Relaxed structures: I4/mmm HfH2(101) on Fm-3m GeTe(100)

11 cells of HfH2(101) on 6 of GeTe(100), with [31-3] along [011]; the film is strained by +2.2% and −0.9% in the plane and −0.4% along its normal. The learned potential PET-MAD placed the film on the substrate, for up to three pairs of terminations. DFT then relaxed up to 6 Å on each side of the interface, with the rest of the substrate held and the rest of the film rigid, and the same atoms of each slab alone.

The interface (48 Ge, 88 H, 44 Hf and 48 Te atoms), relaxed in r2SCAN+rVV10:
228
Lattice="8.4071 0 0 0 12.6107 0 0 0 46.08" pbc="T T F"
Te 0.001 4.084 6.728
Te 4.204 4.084 6.728
Te 0.001 8.288 6.728
Te 4.204 8.288 6.728
Te 0.001 12.491 6.728
Te 4.204 12.491 6.728
Ge 2.103 2.268 6.9
Ge 6.306 2.268 6.9
Ge 2.103 6.472 6.9
Ge 6.306 6.472 6.9
Ge 2.103 10.676 6.9
Ge 6.306 10.676 6.9
Ge 4.2 0.091 9.562
Ge 8.403 0.091 9.562
Ge 4.2 4.295 9.562
Ge 8.403 4.295 9.562
Ge 4.2 8.499 9.562
Ge 8.403 8.499 9.562
Te 2.103 2.001 9.682
Te 6.306 2.001 9.682
Te 2.103 6.205 9.682
Te 6.306 6.205 9.682
Te 2.103 10.408 9.682
Te 6.306 10.408 9.682
Te 0 0 12.704
Te 4.204 0 12.704
Ge 2.102 2.102 12.704
Ge 6.305 2.102 12.704
Te 0 4.204 12.704
Te 4.204 4.204 12.704
Ge 2.102 6.305 12.704
Ge 6.305 6.305 12.704
Te 0 8.407 12.704
Te 4.204 8.407 12.704
Ge 2.102 10.509 12.704
Ge 6.305 10.509 12.704
Ge 0 0 15.677
Ge 4.204 0 15.677
Te 2.102 2.102 15.677
Te 6.305 2.102 15.677
Ge 0 4.204 15.677
Ge 4.204 4.204 15.677
Te 2.102 6.305 15.677
Te 6.305 6.305 15.677
Ge 0 8.407 15.677
Ge 4.204 8.407 15.677
Te 2.102 10.509 15.677
Te 6.305 10.509 15.677
Te 0 0 18.649
Te 4.204 0 18.649
Ge 2.102 2.102 18.649
Ge 6.305 2.102 18.649
Te 0 4.204 18.649
Te 4.204 4.204 18.649
Ge 2.102 6.305 18.649
Ge 6.305 6.305 18.649
Te 0 8.407 18.649
Te 4.204 8.407 18.649
Ge 2.102 10.509 18.649
Ge 6.305 10.509 18.649
Ge 0 0 21.621
Ge 4.204 0 21.621
Te 2.102 2.102 21.621
Te 6.305 2.102 21.621
Ge 0 4.204 21.621
Ge 4.204 4.204 21.621
Te 2.102 6.305 21.621
Te 6.305 6.305 21.621
Ge 0 8.407 21.621
Ge 4.204 8.407 21.621
Te 2.102 10.509 21.621
Te 6.305 10.509 21.621
Ge 1.898 2.121 24.405
Ge 6.085 2.086 24.407
Ge 1.881 6.294 24.357
Ge 6.109 6.326 24.405
Ge 1.893 10.526 24.405
Ge 6.096 10.517 24.408
Te -0.001 4.182 24.529
Te 4.232 4.196 24.504
Te 0.011 8.389 24.475
Te 4.219 8.391 24.536
Te 0.023 12.606 24.529
Te 4.197 12.584 24.499
Te 2.002 6.267 27.348
Te 6.141 10.55 27.536
Te 6.196 2.082 27.561
Te 2.075 2.321 27.636
Te 6.267 6.622 27.81
Te 2.022 10.64 27.845
Ge 8.113 8.769 27.884
Ge 4.062 0.56 27.991
Ge 3.773 4.342 28.031
Ge 7.708 12.594 28.129
Ge 3.376 8.419 28.215
Ge 8.245 4.971 28.28
H 4.674 2.907 29.947
H 0.836 7.468 29.904
H 2.289 0.559 29.973
H 7.765 1.811 30.037
H 1.575 4.014 30.005
H 3.904 6.376 29.999
H 6.127 8.621 29.997
H 0.071 10.918 29.993
H 5.415 12.047 29.975
H 6.919 5.114 30.182
H 3.169 9.773 30.248
Hf 5.876 1.38 30.44
Hf 2.018 5.962 30.416
Hf 1.278 9.366 30.422
Hf 6.616 10.535 30.446
Hf 2.809 2.501 30.468
Hf 7.4 7.089 30.48
Hf 3.566 11.692 30.467
Hf 0.478 0.202 30.622
Hf 5.051 4.799 30.555
Hf 8.185 3.67 30.68
Hf 4.347 8.252 30.728
H 4.009 0.964 31.218
H 0.977 2.094 31.248
H 6.28 3.241 31.225
H 3.2 4.401 31.239
H 5.554 6.673 31.248
H 7.83 8.982 31.209
H 4.792 10.173 31.234
H 1.71 11.249 31.212
H 0.196 5.591 31.274
H 2.445 7.824 31.259
H 7.018 12.424 31.259
H 5.724 1.335 32.536
H 1.911 5.938 32.525
H 1.147 9.357 32.518
H 3.45 11.635 32.533
H 0.383 0.181 32.614
H 2.674 2.478 32.553
H 4.956 4.772 32.57
H 7.264 7.059 32.55
H 6.505 10.53 32.552
H 8.014 3.625 32.657
H 4.192 8.215 32.688
Hf 3.867 0.935 33.221
Hf 3.094 4.382 33.238
Hf 7.697 8.965 33.224
Hf 0.84 2.086 33.289
Hf 6.15 3.225 33.27
Hf 0.072 5.544 33.261
Hf 5.419 6.665 33.288
Hf 2.33 7.82 33.262
Hf 4.675 10.139 33.277
Hf 1.6 11.246 33.254
Hf 6.936 12.411 33.254
H 1.994 0.524 33.919
H 7.335 1.69 33.917
H 4.261 2.824 33.907
H 1.222 3.984 33.928
H 6.583 5.111 33.916
H 3.51 6.27 33.911
H 0.446 7.431 33.908
H 5.82 8.565 33.929
H 2.764 9.709 33.908
H 8.107 10.853 33.907
H 5.047 12.025 33.905
H 3.616 0.884 35.274
H 0.559 2.031 35.274
H 5.909 3.177 35.274
H 2.852 4.324 35.274
H 8.202 5.47 35.274
H 5.144 6.617 35.274
H 2.087 7.763 35.274
H 7.437 8.909 35.274
H 4.38 10.056 35.274
H 1.323 11.202 35.274
H 6.673 12.349 35.274
Hf 1.738 0.488 35.929
Hf 7.088 1.635 35.929
Hf 4.03 2.781 35.929
Hf 0.973 3.927 35.929
Hf 6.323 5.074 35.929
Hf 3.266 6.22 35.929
Hf 0.209 7.367 35.929
Hf 5.559 8.513 35.929
Hf 2.502 9.659 35.929
Hf 7.852 10.806 35.929
Hf 4.795 11.952 35.929
H 8.271 0.091 36.656
H 5.213 1.237 36.656
H 2.156 2.384 36.656
H 7.506 3.53 36.656
H 4.449 4.677 36.656
H 1.392 5.823 36.656
H 6.742 6.97 36.656
H 3.685 8.116 36.656
H 0.628 9.262 36.656
H 5.978 10.409 36.656
H 2.921 11.555 36.656
H 1.511 0.439 38
H 6.861 1.586 38
H 3.804 2.732 38
H 0.747 3.879 38
H 6.096 5.025 38
H 3.039 6.171 38
H 8.389 7.318 38
H 5.332 8.464 38
H 2.275 9.611 38
H 7.625 10.757 38
H 4.568 11.904 38
Hf 8.022 0.036 38.668
Hf 4.965 1.183 38.668
Hf 1.907 2.329 38.668
Hf 7.257 3.476 38.668
Hf 4.2 4.622 38.668
Hf 1.143 5.769 38.668
Hf 6.493 6.915 38.668
Hf 3.436 8.062 38.668
Hf 0.379 9.208 38.668
Hf 5.729 10.354 38.668
Hf 2.672 11.501 38.668
H 3.132 0.798 39.473
H 0.075 1.944 39.473
H 5.425 3.091 39.473
H 2.368 4.237 39.473
H 7.718 5.383 39.473
H 4.66 6.53 39.473
H 1.603 7.676 39.473
H 6.953 8.823 39.473
H 3.896 9.969 39.473
H 0.839 11.116 39.473
H 6.189 12.262 39.473

The strained slab of I4/mmm HfH2(101) alone (88 H and 44 Hf atoms), relaxed in r2SCAN+rVV10:
132
Lattice="8.4071 0 0 0 12.6107 0 0 0 23.04" pbc="T T F"
H 0.519 5.6 6.645
H 2.633 0.651 6.705
H 7.973 1.789 6.698
H 4.907 2.941 6.713
H 1.918 3.996 6.696
H 7.055 5.208 6.665
H 4.13 6.381 6.734
H 1.115 7.635 6.699
H 6.44 8.679 6.697
H 3.401 9.816 6.708
H 0.348 10.966 6.708
H 5.701 12.111 6.705
Hf 0.036 3.775 7.503
Hf 2.248 5.975 7.523
Hf 7.721 7.07 7.512
Hf 0.821 0.28 7.569
Hf 6.159 1.418 7.559
Hf 3.091 2.55 7.569
Hf 5.349 4.84 7.573
Hf 4.625 8.274 7.556
Hf 1.587 9.43 7.568
Hf 6.945 10.556 7.561
Hf 3.892 11.728 7.57
H 1.174 2.188 8.142
H 6.548 3.31 8.146
H 5.789 6.729 8.148
H 8.087 8.988 8.139
H 5.035 10.166 8.143
H 1.98 11.335 8.145
H 7.321 12.468 8.138
H 4.265 1.006 8.152
H 3.449 4.451 8.168
H 2.723 7.862 8.156
H 0.516 0.215 9.517
H 5.867 1.357 9.512
H 2.802 2.509 9.521
H 8.16 3.652 9.47
H 5.091 4.798 9.526
H 2.039 5.939 9.484
H 7.402 7.086 9.474
H 4.342 8.221 9.508
H 1.287 9.373 9.517
H 6.638 10.518 9.512
H 3.577 11.67 9.517
Hf 3.955 0.951 10.209
Hf 0.896 2.108 10.205
Hf 6.255 3.244 10.208
Hf 3.198 4.397 10.218
Hf 0.138 5.539 10.155
Hf 5.503 6.688 10.213
Hf 2.437 7.829 10.213
Hf 7.787 8.97 10.203
Hf 4.721 10.121 10.205
Hf 1.663 11.272 10.211
Hf 7.011 12.412 10.204
H 2.067 0.564 10.875
H 7.423 1.697 10.873
H 4.368 2.85 10.874
H 1.308 4.004 10.859
H 6.671 5.141 10.862
H 3.612 6.29 10.869
H 0.552 7.426 10.858
H 5.9 8.584 10.873
H 2.838 9.727 10.873
H 8.186 10.867 10.874
H 5.13 12.017 10.873
H 3.675 0.9 12.218
H 0.618 2.046 12.218
H 5.968 3.193 12.218
H 2.91 4.339 12.218
H 8.26 5.485 12.218
H 5.203 6.632 12.218
H 2.146 7.778 12.218
H 7.496 8.925 12.218
H 4.439 10.071 12.218
H 1.382 11.218 12.218
H 6.732 12.364 12.218
Hf 1.796 0.503 12.874
Hf 7.146 1.65 12.874
Hf 4.089 2.796 12.874
Hf 1.032 3.943 12.874
Hf 6.382 5.089 12.874
Hf 3.325 6.236 12.874
Hf 0.268 7.382 12.874
Hf 5.618 8.528 12.874
Hf 2.561 9.675 12.874
Hf 7.91 10.821 12.874
Hf 4.853 11.968 12.874
H 8.329 0.106 13.601
H 5.272 1.253 13.601
H 2.215 2.399 13.601
H 7.565 3.546 13.601
H 4.508 4.692 13.601
H 1.451 5.838 13.601
H 6.801 6.985 13.601
H 3.744 8.131 13.601
H 0.686 9.278 13.601
H 6.036 10.424 13.601
H 2.979 11.571 13.601
H 1.569 0.455 14.945
H 6.92 1.601 14.945
H 3.862 2.748 14.945
H 0.805 3.894 14.945
H 6.155 5.04 14.945
H 3.098 6.187 14.945
H 0.041 7.333 14.945
H 5.391 8.48 14.945
H 2.334 9.626 14.945
H 7.684 10.773 14.945
H 4.627 11.919 14.945
Hf 8.08 0.052 15.613
Hf 5.023 1.198 15.613
Hf 1.966 2.345 15.613
Hf 7.316 3.491 15.613
Hf 4.259 4.638 15.613
Hf 1.202 5.784 15.613
Hf 6.552 6.931 15.613
Hf 3.495 8.077 15.613
Hf 0.438 9.223 15.613
Hf 5.787 10.37 15.613
Hf 2.73 11.516 15.613
H 3.191 0.813 16.417
H 0.133 1.96 16.417
H 5.483 3.106 16.417
H 2.426 4.253 16.417
H 7.776 5.399 16.417
H 4.719 6.545 16.417
H 1.662 7.692 16.417
H 7.012 8.838 16.417
H 3.955 9.985 16.417
H 0.898 11.131 16.417
H 6.248 12.277 16.417
